Relaxed structures from a DFT study of a vacancy of Ge next to interstitial F in SiGe (F-43m)

They can include metastable forms and reference structures, such as a clean host or a free molecule. Learned potentials proposed many of the starting structures, and made any amorphous part.

A periodic cell (FGe127Si128, charge -2, net moment 1 μB), relaxed in DD-r2SCAN (7.7% exact exchange):
256
Lattice="-11.0769 11.0769 11.0769 11.0769 -11.0769 11.0769 11.0769 11.0769 -11.0769" pbc="T T T"
Ge 8.312 8.303 -8.304
Si 6.926 9.688 -6.922
Si 12.465 9.686 -6.923
Ge 5.536 8.31 -5.532
Ge 11.078 8.304 -5.535
Ge 8.316 11.078 -5.544
Ge 5.543 13.842 -5.537
Si 4.156 4.157 -4.155
Si 6.927 6.92 -4.155
Si 9.693 9.69 -4.155
Si 6.931 12.453 -4.16
Si 4.155 15.223 -4.152
Si 12.47 6.927 -4.149
Si 4.155 9.689 -4.137
Ge 2.768 2.772 -2.768
Ge 8.312 2.773 -2.771
Ge 5.537 5.543 -2.765
Ge 11.077 5.538 -2.775
Ge 16.614 5.534 -2.774
Ge 8.304 8.311 -2.765
Ge 5.54 11.093 -2.769
Ge 2.802 13.83 -2.757
Ge 8.301 13.843 -2.765
Ge 5.537 16.609 -2.763
Ge 2.767 19.381 -2.763
Si 4.142 1.387 -1.371
Si 9.694 1.385 -1.386
Si 1.386 4.161 -1.383
Si 6.926 4.156 -1.385
Si 12.463 4.152 -1.391
Si 4.156 6.937 -1.385
Si 9.692 6.92 -1.388
Si 6.911 9.692 -1.385
Si 4.133 12.405 -1.351
Si 9.686 12.457 -1.381
Si 1.422 15.248 -1.402
Si 6.911 15.218 -1.372
Si 1.379 20.766 -1.381
Si 1.469 9.747 -1.336
Ge 2.764 -0.004 0.008
Ge 8.311 0.003 0.002
Ge 0.003 2.77 -0.001
Ge 5.539 2.773 0.003
Ge 11.08 2.77 -0.001
Ge 16.615 2.767 -0.004
Ge 2.771 5.549 0.001
Ge 8.306 5.542 0.004
Ge 13.845 5.537 -0.002
Ge 0.026 8.336 -0.007
Ge 5.512 8.335 0.019
Ge 11.073 8.309 0
Ge 8.294 11.079 0.004
Ge 5.507 13.847 -0.001
Ge 0.083 13.867 -0.021
Ge 2.802 16.604 0.016
Ge 0.004 19.375 0.007
Ge 2.601 11.3 0.121
Si 4.086 9.788 1.296
Si 4.152 -1.39 1.39
Si 9.699 -1.38 1.387
Si 1.385 1.385 1.388
Si 6.923 1.386 1.387
Si 12.462 1.381 1.384
Si 18 1.382 1.383
Si 15.218 4.14 1.383
Si -1.383 4.155 1.384
Si 4.154 4.161 1.386
Si 9.693 4.154 1.383
Si 1.384 6.937 1.386
Si 6.914 6.935 1.374
Si 12.459 6.922 1.383
Si 9.684 9.694 1.383
Si 6.898 12.465 1.382
Si -1.328 15.2 1.382
Si 4.133 15.197 1.441
Si 1.39 17.981 1.384
Si -1.384 20.764 1.383
F 0.433 11.95 1.896
Ge 2.601 13.726 2.546
Ge 2.777 8.354 2.729
Ge 8.316 -2.764 2.768
Ge 13.849 -2.771 2.772
Ge 0.004 -0.004 2.768
Ge 5.539 -0.002 2.771
Ge 11.081 0.001 2.773
Ge 16.616 -0.002 2.772
Ge -2.766 2.768 2.766
Ge 2.772 2.772 2.77
Ge 8.308 2.772 2.772
Ge 13.84 2.761 2.773
Ge 0.004 5.541 2.767
Ge 11.074 5.539 2.771
Ge 16.595 5.517 2.771
Ge 5.536 5.552 2.769
Ge 8.295 8.313 2.77
Ge 13.844 8.307 2.768
Ge 5.489 11.092 2.755
Ge -2.745 13.829 2.77
Ge 8.294 13.843 2.767
Ge 0.028 16.592 2.791
Ge 2.77 19.372 2.772
Si -0.241 10.917 2.93
Si -1.377 1.382 4.149
Si 4.141 6.953 4.133
Si 1.366 9.702 4.145
Si 6.897 9.714 4.132
Si 4.085 12.55 4.058
Si -4.138 15.223 4.147
Si 1.469 15.182 4.099
Si -1.37 17.99 4.146
Si 9.693 -4.153 4.157
Si 6.926 -1.386 4.158
Si 12.465 -1.385 4.16
Si 4.156 1.385 4.156
Si 9.693 1.386 4.159
Si 15.229 1.379 4.159
Si 17.998 4.146 4.153
Si 1.386 4.157 4.155
Si 6.921 4.162 4.154
Si 12.456 4.151 4.157
Si -1.391 6.906 4.164
Si 9.685 6.928 4.152
Si 15.221 6.915 4.155
Si -1.448 12.428 4.239
Si 9.684 12.464 4.152
Si 6.911 15.232 4.154
Si 4.155 17.984 4.158
Ge 5.536 -2.775 5.537
Ge 11.078 -2.772 5.542
Ge 2.772 -0.003 5.54
Ge 8.312 -0.004 5.544
Ge 0.002 2.769 5.539
Ge 5.542 2.771 5.54
Ge 11.081 2.763 5.548
Ge -2.773 5.526 5.548
Ge 8.312 5.535 5.546
Ge 13.844 5.533 5.542
Ge 2.774 5.552 5.529
Ge -0.008 8.307 5.539
Ge 5.536 8.317 5.529
Ge 11.075 8.316 5.53
Ge 2.777 11.117 5.492
Ge 8.295 11.076 5.533
Ge -5.536 13.849 5.537
Ge 5.512 13.827 5.512
Ge 0.026 13.854 5.51
Ge -2.762 16.615 5.536
Ge 2.749 16.607 5.538
Ge 13.847 -0.002 5.551
Ge -2.826 11.055 5.6
Si 9.692 -6.919 6.926
Si 6.927 -4.152 6.926
Si 12.47 -4.158 6.919
Si 4.159 -1.386 6.927
Si 9.707 -1.377 6.933
Si 1.386 1.383 6.924
Si 6.931 1.388 6.927
Si 12.467 1.385 6.942
Si -1.387 4.144 6.931
Si 9.699 4.149 6.935
Si 4.156 4.162 6.92
Si -4.159 6.916 6.931
Si 1.382 6.924 6.922
Si 6.92 6.928 6.918
Si 12.46 6.934 6.912
Si -6.933 9.691 6.931
Si -1.391 9.682 6.94
Si 4.141 9.713 6.893
Si 9.686 9.694 6.919
Si 1.384 12.46 6.91
Si 6.914 12.472 6.911
Si -1.37 15.221 6.907
Si 4.156 15.231 6.909
Si -4.186 12.464 6.957
Ge 11.077 -5.533 8.308
Ge 2.767 -2.763 8.314
Ge 8.315 -2.767 8.308
Ge 13.826 -2.768 8.317
Ge -0.002 0.001 8.31
Ge 5.546 -0.001 8.311
Ge 11.105 -0.022 8.332
Ge 8.329 2.749 8.328
Ge 2.773 2.772 8.305
Ge 0 5.539 8.307
Ge 5.549 5.535 8.311
Ge 11.093 5.544 8.302
Ge -2.773 8.298 8.32
Ge 2.774 8.317 8.294
Ge 8.312 8.3 8.311
Ge -5.558 11.075 8.329
Ge 0.004 11.079 8.305
Ge 5.536 11.077 8.294
Ge 11.074 11.075 8.307
Ge 2.771 13.846 8.298
Ge 8.306 13.842 8.304
Si 9.692 -9.691 9.692
Si 6.926 -6.922 9.69
Si 4.156 -4.153 9.69
Si 9.707 -4.138 9.702
Si 1.385 -1.38 9.698
Si 6.939 -1.378 9.7
Si 4.159 1.387 9.692
Si 9.749 1.387 9.723
Si 6.942 4.148 9.698
Si 1.385 4.154 9.692
Si -6.922 6.921 9.7
Si -1.386 6.915 9.702
Si 4.156 6.927 9.685
Si 9.699 6.911 9.697
Si -4.156 9.693 9.7
Si 1.386 9.691 9.689
Si 6.921 9.692 9.684
Si 4.154 12.46 9.685
Ge 8.313 -5.536 11.073
Ge 5.541 -2.768 11.074
Ge 2.77 0.005 11.078
Ge 8.332 -0.001 11.094
Ge -0.005 2.771 11.075
Ge 5.548 2.767 11.08
Ge -2.776 5.534 11.08
Ge 2.773 5.541 11.074
Ge 8.329 5.518 11.098
Ge -5.534 8.307 11.081
Ge 0.002 8.307 11.077
Ge 5.542 8.306 11.076
Ge 2.772 11.076 11.075
Ge 8.308 11.074 11.074
Si 6.891 -4.187 12.459
Si 9.629 -1.47 12.495
Si 4.154 -1.385 12.461
Si 1.383 1.388 12.459
Si 6.932 1.379 12.467
Si -1.391 4.15 12.466
Si 4.159 4.154 12.46
Si -4.147 6.929 12.47
Si 1.386 6.922 12.463
Si 6.931 6.919 12.459
Si 4.156 9.69 12.461
Ge -0.006 0.005 13.841
Ge 5.539 -0.003 13.849
Ge 2.77 2.768 13.842
Ge -5.537 5.538 13.83
Ge -0.002 5.536 13.845
Ge 5.546 5.536 13.847
Ge 8.251 -2.831 13.868
Si 1.382 -1.377 15.223
Si 6.903 -1.399 15.245
Si 4.154 1.385 15.231
Si 1.385 4.149 15.226
Si 4.159 6.919 15.232
Ge 5.523 -2.78 16.626
Ge 2.767 0.002 16.616
Ge -0.004 2.769 16.614
Ge -2.773 5.535 16.613
Ge 2.766 5.532 16.609
Si 1.382 1.386 18.001

A periodic cell (FGe127Si128, charge -2, net moment 1 μB), relaxed in r2SCAN:
256
Lattice="-11.0934 11.0934 11.0934 11.0934 -11.0934 11.0934 11.0934 11.0934 -11.0934" pbc="T T T"
Ge 8.324 8.315 -8.317
Si 6.936 9.703 -6.932
Si 12.483 9.701 -6.933
Ge 8.329 11.095 -5.553
Ge 5.544 8.322 -5.541
Ge 11.094 8.317 -5.544
Ge 5.55 13.863 -5.546
Si 4.162 4.163 -4.161
Si 6.937 6.931 -4.162
Si 12.488 6.938 -4.156
Si 9.707 9.704 -4.161
Si 6.941 12.471 -4.167
Si 4.161 15.247 -4.16
Si 4.16 9.703 -4.144
Ge 2.772 2.776 -2.773
Ge 8.325 2.778 -2.775
Ge 11.094 5.547 -2.779
Ge 16.638 5.543 -2.778
Ge 5.545 5.552 -2.769
Ge 8.315 8.323 -2.769
Ge 5.549 11.11 -2.774
Ge 2.805 13.854 -2.763
Ge 8.313 13.864 -2.769
Ge 5.545 16.635 -2.768
Ge 2.771 19.411 -2.769
Si 4.148 1.389 -1.373
Si 9.708 1.387 -1.388
Si 1.388 4.167 -1.385
Si 6.936 4.163 -1.388
Si 12.481 4.159 -1.393
Si 4.161 6.948 -1.387
Si 9.706 6.931 -1.391
Si 6.92 9.707 -1.387
Si 4.141 12.427 -1.358
Si 9.699 12.476 -1.383
Si 6.921 15.241 -1.375
Si 1.421 15.268 -1.401
Si 1.468 9.762 -1.34
Ge 2.768 -0.004 0.007
Ge 8.323 0.003 0.002
Ge 0.003 2.774 -0.001
Ge 5.547 2.777 0.002
Ge 11.096 2.774 -0.001
Ge 16.64 2.771 -0.004
Ge 13.865 5.546 -0.003
Ge 2.774 5.557 0
Ge 8.317 5.552 0.004
Ge 0.026 8.349 -0.007
Ge 5.517 8.349 0.019
Ge 11.089 8.322 0
Ge 8.305 11.096 0.004
Ge 0.109 13.869 -0.002
Ge 5.516 13.869 -0.002
Ge 2.805 16.63 0.013
Ge 0.004 19.404 0.006
Ge 2.605 11.32 0.112
Si 4.087 9.805 1.3
Si 4.158 -1.392 1.392
Si 9.714 -1.381 1.389
Si 1.387 1.387 1.389
Si 6.933 1.388 1.389
Si 12.48 1.384 1.386
Si 18.026 1.384 1.385
Si 15.241 4.147 1.385
Si -1.385 4.161 1.386
Si 4.16 4.168 1.388
Si 9.706 4.161 1.385
Si 1.386 6.946 1.388
Si 6.923 6.946 1.376
Si 12.477 6.933 1.385
Si 9.697 9.708 1.385
Si 6.908 12.484 1.383
Si -1.323 15.216 1.38
Si 4.141 15.225 1.439
Si 1.392 18.008 1.386
Si -1.386 20.796 1.385
F 0.473 11.948 1.919
Ge 2.605 13.755 2.548
Ge 2.778 8.366 2.735
Ge 8.329 -2.767 2.772
Ge 13.869 -2.775 2.776
Ge 0.004 -0.003 2.771
Ge 5.547 -0.002 2.775
Ge 11.098 0.002 2.777
Ge 16.64 -0.002 2.775
Ge -2.77 2.772 2.77
Ge 2.776 2.776 2.774
Ge 8.32 2.776 2.776
Ge 13.861 2.766 2.777
Ge 0.004 5.549 2.771
Ge 11.09 5.548 2.775
Ge 16.62 5.526 2.775
Ge 5.544 5.56 2.773
Ge 8.306 8.326 2.774
Ge 5.495 11.109 2.758
Ge -2.747 13.851 2.772
Ge 8.305 13.863 2.771
Ge 0.026 16.617 2.793
Ge 2.774 19.401 2.775
Si -0.24 10.923 2.943
Si 4.147 6.963 4.14
Si 6.906 9.729 4.138
Si 4.087 12.567 4.062
Si 1.468 15.207 4.106
Si 9.707 -4.159 4.162
Si 6.936 -1.388 4.164
Si 12.483 -1.387 4.166
Si -1.379 1.384 4.154
Si 4.162 1.387 4.162
Si 9.707 1.388 4.165
Si 15.251 1.382 4.165
Si 1.388 4.163 4.161
Si 6.931 4.168 4.16
Si 12.474 4.158 4.163
Si 18.024 4.152 4.159
Si -1.394 6.915 4.171
Si 9.699 6.938 4.158
Si 15.243 6.926 4.16
Si 1.364 9.707 4.16
Si -1.449 12.445 4.243
Si 9.698 12.482 4.158
Si -4.142 15.246 4.152
Si 6.92 15.254 4.16
Si -1.372 18.017 4.152
Si 4.16 18.011 4.164
Ge 5.544 -2.779 5.545
Ge 2.776 -0.002 5.548
Ge 0.002 2.773 5.547
Ge 5.551 2.774 5.549
Ge 13.864 5.542 5.549
Ge 2.778 5.56 5.538
Ge 5.544 8.33 5.537
Ge 11.091 8.328 5.539
Ge 2.778 11.132 5.501
Ge 8.306 11.093 5.54
Ge 5.517 13.847 5.518
Ge -5.544 13.87 5.545
Ge 0.026 13.874 5.518
Ge -2.766 16.64 5.544
Ge 2.753 16.632 5.546
Ge 11.094 -2.776 5.55
Ge 8.324 -0.003 5.552
Ge 13.867 -0.002 5.559
Ge 11.098 2.767 5.556
Ge -2.778 5.534 5.556
Ge 8.324 5.544 5.554
Ge -0.01 8.313 5.554
Ge -2.829 11.072 5.608
Si 9.706 -6.929 6.936
Si 6.937 -4.158 6.936
Si 12.488 -4.164 6.929
Si 4.166 -1.388 6.937
Si 9.721 -1.378 6.943
Si 1.388 1.385 6.935
Si 6.943 1.39 6.939
Si -1.389 4.15 6.942
Si 4.163 4.167 6.93
Si 9.713 4.155 6.946
Si -4.165 6.926 6.941
Si 1.384 6.93 6.936
Si 6.93 6.938 6.929
Si 12.478 6.944 6.923
Si 4.147 9.727 6.904
Si 9.699 9.709 6.928
Si 1.386 12.479 6.921
Si 6.923 12.49 6.921
Si -1.372 15.244 6.917
Si 4.161 15.254 6.919
Si 12.485 1.388 6.952
Si -1.394 9.696 6.952
Si -4.191 12.483 6.966
Ge 11.094 -5.541 8.32
Ge 2.771 -2.767 8.326
Ge 8.328 -2.771 8.32
Ge 13.846 -2.772 8.328
Ge -0.003 0.001 8.322
Ge 5.555 0 8.323
Ge 11.119 -0.02 8.343
Ge 2.777 2.776 8.318
Ge 8.345 2.753 8.343
Ge -0.001 5.544 8.322
Ge 5.558 5.543 8.324
Ge 11.109 5.551 8.315
Ge -2.778 8.311 8.333
Ge 2.778 8.329 8.307
Ge 8.324 8.313 8.323
Ge -5.566 11.092 8.341
Ge 0.004 11.096 8.318
Ge 5.544 11.094 8.306
Ge 11.09 11.092 8.319
Ge 2.774 13.866 8.31
Ge 8.317 13.863 8.315
Si 9.706 -9.705 9.706
Si 6.936 -6.932 9.704
Si 4.162 -4.159 9.704
Si 9.721 -4.143 9.717
Si 1.387 -1.382 9.712
Si 6.951 -1.379 9.715
Si 4.166 1.389 9.707
Si 9.77 1.394 9.744
Si 1.387 4.159 9.708
Si 6.953 4.154 9.713
Si -6.932 6.933 9.713
Si -1.389 6.925 9.717
Si 4.163 6.937 9.7
Si 9.713 6.921 9.712
Si -4.163 9.708 9.715
Si 1.388 9.705 9.704
Si 6.931 9.707 9.699
Si 12.474 9.704 9.709
Si 4.16 12.479 9.699
Ge 8.325 -5.544 11.089
Ge 5.549 -2.771 11.09
Ge 2.774 0.005 11.095
Ge 8.346 0.001 11.109
Ge -0.005 2.774 11.093
Ge 5.557 2.771 11.096
Ge -2.78 5.542 11.096
Ge 2.777 5.549 11.091
Ge 8.345 5.523 11.114
Ge -5.543 8.32 11.098
Ge 0.002 8.32 11.094
Ge 5.551 8.317 11.092
Ge 2.776 11.093 11.091
Ge 8.32 11.091 11.091
Si 6.902 -4.193 12.477
Si 9.644 -1.469 12.515
Si 4.161 -1.387 12.479
Si 1.384 1.389 12.478
Si 6.943 1.381 12.486
Si -1.394 4.156 12.484
Si 4.166 4.16 12.478
Si -4.152 6.941 12.489
Si 1.388 6.932 12.482
Si 6.943 6.927 12.477
Si 4.162 9.704 12.479
Ge 2.771 -2.773 13.865
Ge 8.264 -2.834 13.888
Ge -0.006 0.005 13.862
Ge 5.548 -0.002 13.869
Ge 2.774 2.772 13.862
Ge -5.545 5.548 13.851
Ge -0.003 5.544 13.866
Ge 5.555 5.544 13.867
Si 1.384 -1.379 15.246
Si 1.387 4.155 15.249
Si 6.913 -1.401 15.268
Si 4.161 1.388 15.254
Si 4.166 6.929 15.254
Ge 2.771 0.002 16.64
Ge -0.005 2.774 16.639
Ge -2.778 5.543 16.637
Ge 2.771 5.541 16.633
Ge 5.531 -2.784 16.651
Si 4.15 -1.387 18.034
Si 1.383 1.389 18.027
